Relaxed structures from a DFT study of these cases:
- a 2-atom Ag cluster on Si(111), with one CH3 on each top Si atom
- a single Ag adatom on Si(111), with one CH3 on each top Si atom
- a 3-atom Ag cluster on Si(111), with one CH3 on each top Si atom
- a 4-atom Ag cluster on Si(111), with one CH3 on each top Si atom
- a 5-atom Ag cluster on Si(111), with one CH3 on each top Si atom
- a 6-atom Ag cluster on Si(111), with one CH3 on each top Si atom

They can include metastable forms and reference structures, such as a clean host or a free molecule. Learned potentials proposed many of the starting structures, and made any amorphous part.

A slab (Ag2C9H36Si54), relaxed in PBEsol with the first 27 atoms held:
101
Lattice="11.531 0 0 -5.7655 9.9861 0 0 0 29.4" pbc="T T F"
H 1.919 1.111 2
H 5.762 1.111 2
H 9.606 1.111 2
H -0.003 4.44 2
H 3.841 4.44 2
H 7.684 4.44 2
H -1.925 7.769 2
H 1.919 7.769 2
H 5.762 7.769 2
Si 1.919 1.111 3.496
Si 5.762 1.111 3.496
Si 9.606 1.111 3.496
Si -0.003 4.44 3.496
Si 3.841 4.44 3.496
Si 7.684 4.44 3.496
Si -1.925 7.769 3.496
Si 1.919 7.769 3.496
Si 5.762 7.769 3.496
Si 3.841 0.002 4.28
Si 7.684 0.002 4.28
Si 11.528 0.002 4.28
Si 1.919 3.33 4.28
Si 5.762 3.33 4.28
Si 9.606 3.33 4.28
Si -0.003 6.659 4.28
Si 3.841 6.659 4.28
Si 7.684 6.659 4.28
Si 3.84 0.002 6.624
Si 7.684 0.002 6.625
Si 11.528 0.002 6.626
Si -1.923 3.33 6.626
Si 1.919 3.33 6.624
Si 5.763 3.331 6.625
Si -3.847 6.661 6.626
Si -0.007 6.657 6.623
Si 3.84 6.66 6.625
Si -0.001 2.22 7.409
Si 3.84 2.221 7.404
Si 7.685 2.222 7.405
Si -1.928 5.548 7.41
Si 1.916 5.551 7.4
Si 5.764 5.551 7.405
Si -3.846 8.88 7.409
Si -0.004 8.875 7.401
Si 3.841 8.879 7.406
Si 3.843 2.223 9.75
Si 1.914 5.552 9.744
Si -0.003 8.874 9.745
Si 0 2.22 9.758
Si 7.685 2.22 9.752
Si -1.929 5.547 9.76
Si 5.762 5.552 9.752
Si -3.846 8.882 9.759
Si 3.84 8.879 9.754
Si 1.925 1.116 10.549
Si 5.764 1.105 10.529
Si 9.607 1.112 10.542
Si -0.003 4.441 10.542
Si 3.836 4.445 10.527
Si 7.677 4.437 10.548
Si -1.924 7.768 10.542
Si 1.918 7.768 10.539
Si 5.762 7.771 10.542
C 5.771 1.091 12.428
C 9.608 1.117 12.447
C -0.001 4.44 12.448
C 3.827 4.455 12.427
C -1.923 7.765 12.447
C 1.916 7.766 12.443
C 5.761 7.773 12.447
C 1.941 1.12 12.461
C 7.667 4.429 12.461
H 2.585 0.313 12.844
H 6.436 0.307 12.824
H 10.274 0.334 12.843
H 4.761 0.913 12.834
H 8.595 0.936 12.842
H 2.33 2.079 12.844
H 6.106 2.058 12.84
H 9.956 2.088 12.834
H 0.638 3.634 12.84
H 8.315 3.627 12.85
H 4.471 3.66 12.839
H -1.019 4.29 12.839
H 2.813 4.29 12.825
H 6.642 4.256 12.839
H 0.378 5.396 12.841
H 4.193 5.414 12.827
H -1.266 6.972 12.838
H 2.562 6.966 12.836
H 6.421 6.984 12.842
H -2.938 7.591 12.838
H 0.9 7.608 12.835
H 4.747 7.596 12.84
H -1.565 8.729 12.842
H 2.286 8.726 12.837
H 6.114 8.741 12.838
H 0.927 0.973 12.865
H 8.025 5.391 12.861
Ag 6.002 3.461 15.32
Ag 3.824 2.178 15.426

A slab (Ag2C9H36Si54), relaxed in rev-vdW-DF2 with the first 27 atoms held:
101
Lattice="11.531 0 0 -5.7655 9.9861 0 0 0 29.4" pbc="T T F"
H 1.919 1.111 2
H 5.762 1.111 2
H 9.606 1.111 2
H -0.003 4.44 2
H 3.841 4.44 2
H 7.684 4.44 2
H -1.925 7.769 2
H 1.919 7.769 2
H 5.762 7.769 2
Si 1.919 1.111 3.496
Si 5.762 1.111 3.496
Si 9.606 1.111 3.496
Si -0.003 4.44 3.496
Si 3.841 4.44 3.496
Si 7.684 4.44 3.496
Si -1.925 7.769 3.496
Si 1.919 7.769 3.496
Si 5.762 7.769 3.496
Si 3.841 0.002 4.28
Si 7.684 0.002 4.28
Si 11.528 0.002 4.28
Si 1.919 3.33 4.28
Si 5.762 3.33 4.28
Si 9.606 3.33 4.28
Si -0.003 6.659 4.28
Si 3.841 6.659 4.28
Si 7.684 6.659 4.28
Si 3.841 0.002 6.636
Si 7.684 0.001 6.636
Si 11.528 0.002 6.637
Si 1.919 3.33 6.635
Si 5.762 3.331 6.636
Si 9.607 3.33 6.637
Si -0.006 6.658 6.634
Si 3.84 6.66 6.636
Si 7.685 6.66 6.637
Si -0.002 2.22 7.43
Si 3.84 2.22 7.426
Si 7.685 2.221 7.427
Si -1.927 5.548 7.431
Si 1.916 5.55 7.424
Si 5.764 5.551 7.427
Si -3.846 8.879 7.431
Si -0.004 8.876 7.425
Si 3.841 8.879 7.429
Si -0.002 2.221 9.789
Si 3.842 2.222 9.781
Si 7.685 2.219 9.783
Si -1.927 5.548 9.791
Si 1.916 5.551 9.778
Si 5.76 5.552 9.783
Si -3.846 8.88 9.79
Si -0.003 8.875 9.779
Si 3.84 8.878 9.787
Si 1.923 1.114 10.584
Si 5.763 1.107 10.568
Si 9.606 1.111 10.581
Si -0.002 4.44 10.581
Si 3.837 4.443 10.568
Si 7.679 4.437 10.579
Si -1.924 7.768 10.581
Si 1.918 7.768 10.579
Si 5.762 7.77 10.581
C 1.937 1.116 12.504
C 5.769 1.094 12.479
C 9.607 1.116 12.497
C 0.001 4.439 12.498
C 7.676 4.431 12.502
C 3.829 4.452 12.478
C -1.922 7.766 12.497
C 1.918 7.766 12.494
C 5.762 7.77 12.497
H 2.563 0.297 12.888
H 6.42 0.299 12.87
H 10.256 0.322 12.893
H 4.759 0.93 12.881
H 0.922 0.986 12.908
H 8.594 0.955 12.894
H 2.342 2.063 12.892
H 6.128 2.051 12.883
H 9.974 2.077 12.887
H 0.628 3.625 12.89
H 4.46 3.649 12.885
H 8.315 3.623 12.888
H -1.016 4.303 12.892
H 2.813 4.308 12.873
H 6.655 4.274 12.886
H 0.394 5.387 12.893
H 4.209 5.406 12.873
H 8.05 5.385 12.901
H -1.281 6.963 12.889
H 2.548 6.956 12.888
H 6.406 6.971 12.891
H -2.937 7.611 12.89
H 0.901 7.625 12.888
H 4.749 7.612 12.892
H -1.548 8.72 12.894
H 2.303 8.717 12.889
H 6.133 8.727 12.889
Ag 6.015 3.474 15.54
Ag 3.806 2.176 15.725

A slab (Ag2C9H36Si54), relaxed in PBEsol with the first 27 atoms held:
101
Lattice="11.531 0 0 -5.7655 9.9861 0 0 0 29.4" pbc="T T F"
H 1.919 1.111 2
H 5.762 1.111 2
H 9.606 1.111 2
H -0.003 4.44 2
H 3.841 4.44 2
H 7.684 4.44 2
H -1.925 7.769 2
H 1.919 7.769 2
H 5.762 7.769 2
Si 1.919 1.111 3.496
Si 5.762 1.111 3.496
Si 9.606 1.111 3.496
Si -0.003 4.44 3.496
Si 3.841 4.44 3.496
Si 7.684 4.44 3.496
Si -1.925 7.769 3.496
Si 1.919 7.769 3.496
Si 5.762 7.769 3.496
Si 3.841 0.002 4.28
Si 7.684 0.002 4.28
Si 11.528 0.002 4.28
Si 1.919 3.33 4.28
Si 5.762 3.33 4.28
Si 9.606 3.33 4.28
Si -0.003 6.659 4.28
Si 3.841 6.659 4.28
Si 7.684 6.659 4.28
Si 3.84 0 6.625
Si 7.686 0.003 6.626
Si 11.528 0.002 6.625
Si -1.924 3.332 6.625
Si 1.916 3.33 6.625
Si 5.763 3.332 6.626
Si -0.001 6.657 6.624
Si 3.841 6.659 6.625
Si 7.685 6.659 6.625
Si -0.004 2.22 7.408
Si 3.839 2.221 7.401
Si 7.686 2.223 7.405
Si 1.921 5.549 7.407
Si -1.924 5.551 7.406
Si 5.763 5.55 7.408
Si -3.848 8.878 7.407
Si -0.002 8.876 7.4
Si 3.841 8.878 7.408
Si 3.828 2.226 9.747
Si -0.003 8.863 9.746
Si -0.007 2.221 9.756
Si 7.69 2.227 9.753
Si -1.925 5.548 9.752
Si 1.919 5.547 9.754
Si 5.763 5.552 9.755
Si -3.848 8.877 9.754
Si 3.841 8.88 9.755
Si 1.914 1.109 10.544
Si 5.758 1.107 10.494
Si -0.003 4.44 10.545
Si 3.843 4.441 10.545
Si 7.684 4.445 10.547
Si -1.928 7.766 10.544
Si 1.923 7.766 10.544
Si 5.761 7.77 10.547
Si 9.605 1.111 10.551
C 1.914 1.112 12.448
C 5.761 1.102 12.417
C 7.714 4.475 12.45
C -1.916 7.777 12.448
C 1.926 7.753 12.45
C 9.604 1.104 12.457
C 0.001 4.44 12.45
C 3.847 4.429 12.451
C 5.763 7.773 12.451
H 6.815 0.932 12.737
H 1.278 0.302 12.841
H 5.122 0.301 12.82
H 9.002 0.267 12.85
H 2.931 0.966 12.847
H 10.628 0.991 12.849
H 1.53 2.067 12.841
H 5.382 2.088 12.76
H -0.634 3.631 12.845
H 3.21 3.619 12.84
H 1.021 4.293 12.839
H 4.866 4.283 12.846
H 8.74 4.344 12.831
H -0.38 5.395 12.843
H 7.328 5.432 12.836
H 1.288 6.942 12.836
H 5.136 6.957 12.847
H -0.894 7.639 12.837
H 2.945 7.596 12.835
H 6.784 7.637 12.844
H -2.306 8.731 12.839
H 5.37 8.725 12.844
H 9.187 2.04 12.867
H 7.097 3.67 12.895
H 3.466 5.381 12.85
H -2.544 6.966 12.851
H 1.552 8.704 12.86
Ag 6.585 1.889 14.689
Ag 7.289 2.664 16.977

A slab (Ag2C9H36Si54), relaxed in rev-vdW-DF2 with the first 27 atoms held:
101
Lattice="11.531 0 0 -5.7655 9.9861 0 0 0 29.4" pbc="T T F"
H 1.919 1.111 2
H 5.762 1.111 2
H 9.606 1.111 2
H -0.003 4.44 2
H 3.841 4.44 2
H 7.684 4.44 2
H -1.925 7.769 2
H 1.919 7.769 2
H 5.762 7.769 2
Si 1.919 1.111 3.496
Si 5.762 1.111 3.496
Si 9.606 1.111 3.496
Si -0.003 4.44 3.496
Si 3.841 4.44 3.496
Si 7.684 4.44 3.496
Si -1.925 7.769 3.496
Si 1.919 7.769 3.496
Si 5.762 7.769 3.496
Si 3.841 0.002 4.28
Si 7.684 0.002 4.28
Si 11.528 0.002 4.28
Si 1.919 3.33 4.28
Si 5.762 3.33 4.28
Si 9.606 3.33 4.28
Si -0.003 6.659 4.28
Si 3.841 6.659 4.28
Si 7.684 6.659 4.28
Si 3.84 0 6.636
Si 7.685 0.001 6.636
Si 11.528 0.002 6.637
Si -1.924 3.331 6.636
Si 1.916 3.331 6.635
Si 5.762 3.331 6.637
Si -0.002 6.656 6.635
Si 3.84 6.659 6.637
Si 7.684 6.659 6.636
Si -0.004 2.22 7.431
Si 3.838 2.221 7.422
Si 7.685 2.221 7.427
Si -1.924 5.55 7.428
Si 1.92 5.549 7.432
Si 5.762 5.55 7.429
Si -3.848 8.877 7.43
Si -0.003 8.875 7.423
Si 3.841 8.878 7.43
Si -0.006 2.221 9.788
Si 3.828 2.226 9.777
Si 7.688 2.224 9.784
Si -1.923 5.548 9.784
Si 1.919 5.547 9.791
Si 5.761 5.551 9.786
Si -3.848 8.877 9.787
Si -0.003 8.865 9.778
Si 3.84 8.879 9.788
Si 5.755 1.107 10.536
Si 1.915 1.11 10.583
Si 9.605 1.11 10.589
Si -0.004 4.439 10.588
Si 3.843 4.44 10.586
Si 7.684 4.444 10.579
Si -1.927 7.767 10.582
Si 1.921 7.767 10.585
Si 5.761 7.769 10.585
C 1.922 1.115 12.498
C 5.754 1.097 12.464
C 9.61 1.108 12.504
C -0.004 4.439 12.503
C 3.853 4.426 12.502
C 7.7 4.454 12.492
C -1.916 7.772 12.498
C 1.922 7.762 12.501
C 5.761 7.768 12.5
H 6.796 0.942 12.8
H 5.373 2.067 12.825
H 1.303 0.298 12.895
H 5.124 0.29 12.862
H 9.012 0.275 12.9
H 2.941 0.987 12.892
H 10.631 1 12.895
H 9.193 2.041 12.91
H 1.525 2.061 12.892
H -0.629 3.626 12.901
H 3.234 3.606 12.897
H 7.083 3.641 12.907
H 1.014 4.304 12.899
H 4.872 4.297 12.897
H 8.72 4.321 12.879
H -0.396 5.387 12.899
H 3.457 5.369 12.907
H 7.307 5.399 12.892
H 1.299 6.945 12.895
H 5.146 6.946 12.894
H -2.53 6.953 12.898
H 2.941 7.627 12.894
H 6.779 7.644 12.895
H -0.895 7.65 12.887
H -2.319 8.717 12.892
H 1.531 8.707 12.907
H 5.358 8.711 12.895
Ag 6.585 1.842 14.98
Ag 7.626 2.632 17.178

A slab (Ag3C9H36Si54, net moment 1 μB), relaxed in r2SCAN+rVV10 with the first 27 atoms held:
102
Lattice="11.531 0 0 -5.7655 9.9861 0 0 0 29.4" pbc="T T F"
H 1.919 1.111 2
H 5.762 1.111 2
H 9.606 1.111 2
H -0.003 4.44 2
H 3.841 4.44 2
H 7.684 4.44 2
H -1.925 7.769 2
H 1.919 7.769 2
H 5.762 7.769 2
Si 1.919 1.111 3.496
Si 5.762 1.111 3.496
Si 9.606 1.111 3.496
Si -0.003 4.44 3.496
Si 3.841 4.44 3.496
Si 7.684 4.44 3.496
Si -1.925 7.769 3.496
Si 1.919 7.769 3.496
Si 5.762 7.769 3.496
Si 3.841 0.002 4.28
Si 7.684 0.002 4.28
Si 11.528 0.002 4.28
Si 1.919 3.33 4.28
Si 5.762 3.33 4.28
Si 9.606 3.33 4.28
Si -0.003 6.659 4.28
Si 3.841 6.659 4.28
Si 7.684 6.659 4.28
Si 3.838 0.003 6.633
Si 7.68 0.003 6.633
Si 11.527 0.002 6.633
Si 1.92 3.333 6.632
Si 5.758 3.333 6.632
Si 9.604 3.333 6.633
Si -0.005 6.661 6.633
Si 3.837 6.657 6.63
Si 7.682 6.661 6.633
Si -0.005 2.225 7.421
Si 3.837 2.223 7.429
Si 7.679 2.224 7.422
Si -1.929 5.554 7.427
Si 1.913 5.552 7.429
Si 5.757 5.553 7.425
Si -3.851 8.88 7.428
Si -0.009 8.88 7.429
Si 3.835 8.877 7.418
Si 0.007 2.234 9.772
Si 3.839 2.227 9.783
Si 7.674 2.232 9.775
Si -1.928 5.558 9.779
Si 1.913 5.551 9.782
Si 5.753 5.555 9.776
Si -3.849 8.883 9.781
Si -0.009 8.883 9.782
Si 3.834 8.865 9.769
Si 9.606 1.111 10.519
Si 1.916 1.115 10.58
Si 5.757 1.115 10.583
Si -0.013 4.448 10.585
Si 3.833 4.445 10.583
Si 7.676 4.454 10.57
Si -1.932 7.775 10.585
Si 1.907 7.771 10.582
Si 5.758 7.774 10.578
C 9.593 1.095 12.441
C 1.91 1.115 12.485
C 5.759 1.114 12.488
C -0.015 4.435 12.489
C 3.832 4.443 12.487
C 7.665 4.466 12.471
C -1.938 7.77 12.489
C 1.902 7.765 12.486
C 5.74 7.78 12.482
H 8.546 0.955 12.748
H 10.199 0.282 12.841
H 9.998 2.057 12.785
H 2.53 0.305 12.875
H 6.367 0.297 12.883
H 0.901 0.982 12.879
H 4.75 0.99 12.884
H 6.157 2.05 12.886
H 2.301 2.055 12.878
H 0.594 3.617 12.878
H 4.443 3.629 12.878
H 8.332 3.698 12.872
H -1.022 4.321 12.896
H 2.82 4.321 12.878
H 6.668 4.279 12.872
H 0.39 5.367 12.887
H 4.232 5.38 12.879
H 8.013 5.422 12.867
H -1.338 6.948 12.884
H 2.523 6.957 12.876
H 6.348 6.968 12.883
H 0.892 7.628 12.874
H -2.951 7.658 12.879
H 4.726 7.659 12.866
H -1.53 8.702 12.884
H 2.286 8.704 12.889
H 6.14 8.718 12.873
Ag 8.769 1.97 14.731
Ag -2.246 4.106 16.185
Ag 7.341 2.231 16.862

A slab (Ag3C9H36Si54, net moment 1 μB), relaxed in r2SCAN+rVV10 with the first 27 atoms held:
102
Lattice="11.531 0 0 -5.7655 9.9861 0 0 0 29.4" pbc="T T F"
H 1.919 1.111 2
H 5.762 1.111 2
H 9.606 1.111 2
H -0.003 4.44 2
H 3.841 4.44 2
H 7.684 4.44 2
H -1.925 7.769 2
H 1.919 7.769 2
H 5.762 7.769 2
Si 1.919 1.111 3.496
Si 5.762 1.111 3.496
Si 9.606 1.111 3.496
Si -0.003 4.44 3.496
Si 3.841 4.44 3.496
Si 7.684 4.44 3.496
Si -1.925 7.769 3.496
Si 1.919 7.769 3.496
Si 5.762 7.769 3.496
Si 3.841 0.002 4.28
Si 7.684 0.002 4.28
Si 11.528 0.002 4.28
Si 1.919 3.33 4.28
Si 5.762 3.33 4.28
Si 9.606 3.33 4.28
Si -0.003 6.659 4.28
Si 3.841 6.659 4.28
Si 7.684 6.659 4.28
Si 3.84 0.002 6.63
Si 7.682 0.001 6.629
Si 11.529 0 6.629
Si 1.921 3.331 6.629
Si 5.76 3.331 6.628
Si 9.606 3.332 6.629
Si -0.003 6.659 6.629
Si 3.838 6.656 6.627
Si 7.684 6.659 6.629
Si -0.002 2.221 7.407
Si 3.841 2.22 7.415
Si 7.683 2.222 7.408
Si 1.917 5.549 7.415
Si -1.924 5.551 7.413
Si 5.76 5.551 7.41
Si -3.846 8.878 7.414
Si -0.004 8.878 7.415
Si 3.839 8.876 7.405
Si 0.009 2.227 9.756
Si 3.843 2.222 9.767
Si 7.678 2.227 9.758
Si 1.916 5.547 9.767
Si -1.924 5.553 9.762
Si 5.756 5.551 9.759
Si -3.845 8.877 9.765
Si -0.005 8.878 9.766
Si 3.838 8.863 9.753
Si 9.611 1.106 10.498
Si 7.681 4.449 10.542
Si 1.922 1.109 10.556
Si 5.763 1.11 10.558
Si -0.007 4.441 10.56
Si 3.839 4.44 10.559
Si -1.925 7.768 10.561
Si 1.914 7.766 10.557
Si 5.764 7.768 10.553
C 9.6 1.091 12.421
C 7.672 4.465 12.443
C 1.92 1.111 12.461
C 5.768 1.111 12.464
C -0.006 4.429 12.464
C 3.841 4.44 12.463
C -1.929 7.765 12.465
C 1.912 7.761 12.462
C 5.749 7.777 12.458
H 8.553 0.948 12.729
H 10.206 0.28 12.825
H 10.003 2.054 12.768
H 8.336 3.694 12.846
H 6.675 4.282 12.847
H 8.025 5.419 12.839
H 0.9 7.626 12.849
H 4.735 7.659 12.842
H 6.152 8.713 12.849
H 2.535 0.3 12.853
H 6.372 0.292 12.861
H 0.91 0.983 12.855
H 4.759 0.994 12.861
H 2.314 2.05 12.853
H 6.171 2.045 12.861
H 0.601 3.61 12.854
H 4.451 3.624 12.856
H -1.014 4.317 12.871
H 2.83 4.321 12.855
H 0.401 5.36 12.864
H 4.244 5.375 12.855
H -1.333 6.941 12.861
H 2.529 6.95 12.853
H 6.354 6.963 12.861
H -2.943 7.658 12.854
H -1.517 8.696 12.86
H 2.298 8.698 12.867
Ag 8.747 1.992 14.689
Ag -2.264 4.141 16.127
Ag 7.33 2.282 16.824

A slab (Ag3C9H36Si54, net moment 1 μB), relaxed in r2SCAN+rVV10 with the first 27 atoms held:
102
Lattice="11.531 0 0 -5.7655 9.9861 0 0 0 29.4" pbc="T T F"
H 1.919 1.111 2
H 5.762 1.111 2
H 9.606 1.111 2
H -0.003 4.44 2
H 3.841 4.44 2
H 7.684 4.44 2
H -1.925 7.769 2
H 1.919 7.769 2
H 5.762 7.769 2
Si 1.919 1.111 3.496
Si 5.762 1.111 3.496
Si 9.606 1.111 3.496
Si -0.003 4.44 3.496
Si 3.841 4.44 3.496
Si 7.684 4.44 3.496
Si -1.925 7.769 3.496
Si 1.919 7.769 3.496
Si 5.762 7.769 3.496
Si 3.841 0.002 4.28
Si 7.684 0.002 4.28
Si 11.528 0.002 4.28
Si 1.919 3.33 4.28
Si 5.762 3.33 4.28
Si 9.606 3.33 4.28
Si -0.003 6.659 4.28
Si 3.841 6.659 4.28
Si 7.684 6.659 4.28
Si 3.841 0.002 6.628
Si 7.683 0.002 6.628
Si 11.526 0.001 6.628
Si 1.917 3.332 6.628
Si 5.763 3.334 6.626
Si 9.604 3.331 6.628
Si -0.004 6.659 6.629
Si 3.84 6.659 6.628
Si 7.683 6.657 6.627
Si -0.005 2.221 7.41
Si 3.841 2.224 7.406
Si 7.681 2.222 7.41
Si -1.925 5.55 7.414
Si 1.918 5.551 7.415
Si 5.761 5.552 7.417
Si -3.847 8.877 7.407
Si -0.003 8.878 7.414
Si 3.839 8.877 7.413
Si -0.012 2.223 9.759
Si 3.852 2.229 9.754
Si 7.679 2.226 9.758
Si -1.926 5.547 9.763
Si 1.918 5.551 9.764
Si 5.763 5.552 9.767
Si -3.846 8.864 9.756
Si -0.002 8.877 9.764
Si 3.837 8.876 9.761
Si 1.926 1.108 10.5
Si 9.595 1.11 10.542
Si 5.763 1.11 10.553
Si -0.003 4.441 10.554
Si 3.84 4.444 10.558
Si 7.684 4.441 10.559
Si -1.921 7.765 10.554
Si 1.918 7.768 10.56
Si 5.759 7.772 10.559
C 1.94 1.126 12.422
C 9.573 1.109 12.444
C 5.748 1.117 12.459
C -0.007 4.438 12.459
C 7.684 4.439 12.463
C 3.845 4.455 12.463
C -1.925 7.763 12.46
C 1.917 7.772 12.464
C 5.769 7.785 12.465
H 1.58 2.123 12.727
H 1.28 0.323 12.781
H 5.149 0.293 12.849
H 8.94 0.313 12.84
H 10.576 0.944 12.85
H 2.941 0.975 12.826
H 5.33 2.05 12.843
H 9.213 2.058 12.846
H 3.448 5.397 12.847
H 6.756 1.015 12.862
H -0.606 3.615 12.855
H 3.235 3.649 12.874
H 7.079 3.619 12.855
H 1.002 4.337 12.864
H 4.858 4.338 12.853
H 8.694 4.327 12.86
H -0.424 5.364 12.858
H 7.273 5.372 12.854
H -2.531 6.944 12.85
H 1.328 6.942 12.859
H 5.17 6.966 12.867
H -0.914 7.648 12.853
H 2.93 7.681 12.861
H 6.783 7.675 12.854
H -2.333 8.696 12.855
H 1.49 8.698 12.853
H 5.358 8.715 12.862
Ag 0.676 1.536 14.645
Ag -0.094 3.271 16.431
Ag 10.563 0.64 16.455

A slab (Ag3C9H36Si54, net moment 1 μB), relaxed in PBEsol with the first 27 atoms held:
102
Lattice="11.531 0 0 -5.7655 9.9861 0 0 0 29.4" pbc="T T F"
H 1.919 1.111 2
H 5.762 1.111 2
H 9.606 1.111 2
H -0.003 4.44 2
H 3.841 4.44 2
H 7.684 4.44 2
H -1.925 7.769 2
H 1.919 7.769 2
H 5.762 7.769 2
Si 1.919 1.111 3.496
Si 5.762 1.111 3.496
Si 9.606 1.111 3.496
Si -0.003 4.44 3.496
Si 3.841 4.44 3.496
Si 7.684 4.44 3.496
Si -1.925 7.769 3.496
Si 1.919 7.769 3.496
Si 5.762 7.769 3.496
Si 3.841 0.002 4.28
Si 7.684 0.002 4.28
Si 11.528 0.002 4.28
Si 1.919 3.33 4.28
Si 5.762 3.33 4.28
Si 9.606 3.33 4.28
Si -0.003 6.659 4.28
Si 3.841 6.659 4.28
Si 7.684 6.659 4.28
Si 3.84 0.002 6.625
Si 7.682 0.002 6.625
Si 11.529 0.001 6.625
Si 1.921 3.331 6.625
Si 5.761 3.332 6.625
Si 9.606 3.332 6.625
Si -0.003 6.659 6.625
Si 3.839 6.657 6.623
Si 7.685 6.659 6.625
Si -0.002 2.221 7.402
Si 3.841 2.22 7.408
Si 7.683 2.222 7.404
Si 1.917 5.549 7.407
Si -1.925 5.55 7.408
Si 5.761 5.551 7.404
Si -3.846 8.878 7.407
Si -0.004 8.877 7.407
Si 3.839 8.877 7.4
Si 0.009 2.227 9.75
Si 5.758 5.55 9.749
Si 3.839 8.861 9.747
Si 3.842 2.222 9.755
Si 7.675 2.228 9.752
Si 1.916 5.546 9.754
Si -1.925 5.551 9.755
Si -3.845 8.877 9.753
Si -0.005 8.877 9.754
Si 1.923 1.108 10.544
Si 5.761 1.109 10.547
Si 9.608 1.107 10.491
Si 3.839 4.44 10.546
Si 7.682 4.448 10.54
Si -1.925 7.768 10.548
Si 1.913 7.765 10.545
Si 5.765 7.768 10.542
Si -0.006 4.442 10.55
C 1.929 1.109 12.448
C 9.608 1.096 12.42
C 3.843 4.441 12.449
C 7.659 4.473 12.44
C 1.911 7.755 12.449
C 5.751 7.78 12.446
C 5.766 1.106 12.451
C 0.011 4.434 12.454
C -1.927 7.768 12.452
H 8.552 0.921 12.733
H 10.004 2.088 12.739
H 2.579 0.311 12.838
H 6.395 0.292 12.848
H 10.25 0.294 12.814
H 2.296 2.069 12.842
H 0.66 3.632 12.838
H 4.487 3.639 12.843
H 2.827 4.286 12.845
H 6.652 4.267 12.833
H 0.392 5.389 12.848
H 4.217 5.399 12.841
H 7.98 5.452 12.83
H -1.301 6.954 12.85
H 2.563 6.959 12.839
H -2.947 7.628 12.843
H 0.895 7.581 12.837
H 4.732 7.629 12.834
H -1.54 8.72 12.847
H 6.128 8.739 12.836
H 0.917 0.944 12.85
H 4.75 0.962 12.85
H 6.152 2.056 12.855
H 8.345 3.723 12.875
H -0.995 4.283 12.882
H 6.389 6.979 12.851
H 2.265 8.713 12.86
Ag 8.86 1.986 14.607
Ag -2.044 3.961 16.211
Ag 7.589 2.088 16.844

A slab (Ag3C9H36Si54, net moment 1 μB), relaxed in rev-vdW-DF2 with the first 27 atoms held:
102
Lattice="11.531 0 0 -5.7655 9.9861 0 0 0 29.4" pbc="T T F"
H 1.919 1.111 2
H 5.762 1.111 2
H 9.606 1.111 2
H -0.003 4.44 2
H 3.841 4.44 2
H 7.684 4.44 2
H -1.925 7.769 2
H 1.919 7.769 2
H 5.762 7.769 2
Si 1.919 1.111 3.496
Si 5.762 1.111 3.496
Si 9.606 1.111 3.496
Si -0.003 4.44 3.496
Si 3.841 4.44 3.496
Si 7.684 4.44 3.496
Si -1.925 7.769 3.496
Si 1.919 7.769 3.496
Si 5.762 7.769 3.496
Si 3.841 0.002 4.28
Si 7.684 0.002 4.28
Si 11.528 0.002 4.28
Si 1.919 3.33 4.28
Si 5.762 3.33 4.28
Si 9.606 3.33 4.28
Si -0.003 6.659 4.28
Si 3.841 6.659 4.28
Si 7.684 6.659 4.28
Si 3.84 0.002 6.637
Si 7.682 0.002 6.636
Si 11.529 0.001 6.636
Si 1.92 3.331 6.636
Si 5.76 3.331 6.636
Si 9.606 3.332 6.637
Si -0.003 6.659 6.636
Si 3.838 6.657 6.634
Si 7.684 6.659 6.636
Si -0.002 2.221 7.424
Si 3.84 2.22 7.431
Si 7.683 2.221 7.426
Si 1.917 5.549 7.431
Si -1.924 5.551 7.429
Si 5.76 5.551 7.426
Si -3.846 8.878 7.431
Si -0.004 8.877 7.431
Si 3.839 8.876 7.421
Si 0.009 2.227 9.78
Si 3.842 2.222 9.788
Si 7.675 2.227 9.783
Si 1.917 5.547 9.789
Si -1.925 5.552 9.785
Si 5.756 5.55 9.781
Si -3.845 8.877 9.788
Si -0.006 8.878 9.788
Si 3.839 8.863 9.778
Si 9.609 1.107 10.53
Si 1.922 1.109 10.585
Si 5.761 1.109 10.586
Si -0.007 4.442 10.587
Si 3.839 4.44 10.587
Si 7.681 4.448 10.572
Si -1.925 7.768 10.589
Si 1.914 7.766 10.585
Si 5.764 7.768 10.582
C 1.921 1.112 12.499
C 5.766 1.109 12.5
C 9.613 1.092 12.464
C -0.003 4.433 12.5
C 3.843 4.44 12.501
C 7.668 4.466 12.482
C -1.927 7.764 12.503
C 1.912 7.761 12.5
C 5.751 7.777 12.497
H 8.567 0.927 12.793
H 10.006 2.068 12.808
H 2.559 0.308 12.894
H 6.389 0.296 12.899
H 10.246 0.286 12.858
H 0.908 0.962 12.898
H 4.751 0.972 12.9
H 2.298 2.066 12.894
H 6.153 2.058 12.901
H 0.626 3.621 12.892
H 4.475 3.632 12.896
H 8.347 3.703 12.894
H -1.015 4.298 12.911
H 2.828 4.298 12.898
H 6.664 4.266 12.882
H 0.387 5.379 12.901
H 4.229 5.391 12.895
H 8.002 5.435 12.879
H -1.31 6.946 12.901
H 2.552 6.959 12.893
H 6.377 6.969 12.902
H -2.946 7.635 12.896
H 0.897 7.604 12.892
H 4.732 7.639 12.886
H -1.531 8.71 12.901
H 2.281 8.714 12.905
H 6.138 8.728 12.89
Ag 8.819 1.986 14.797
Ag -2.152 4.135 16.275
Ag 7.368 2.259 16.947
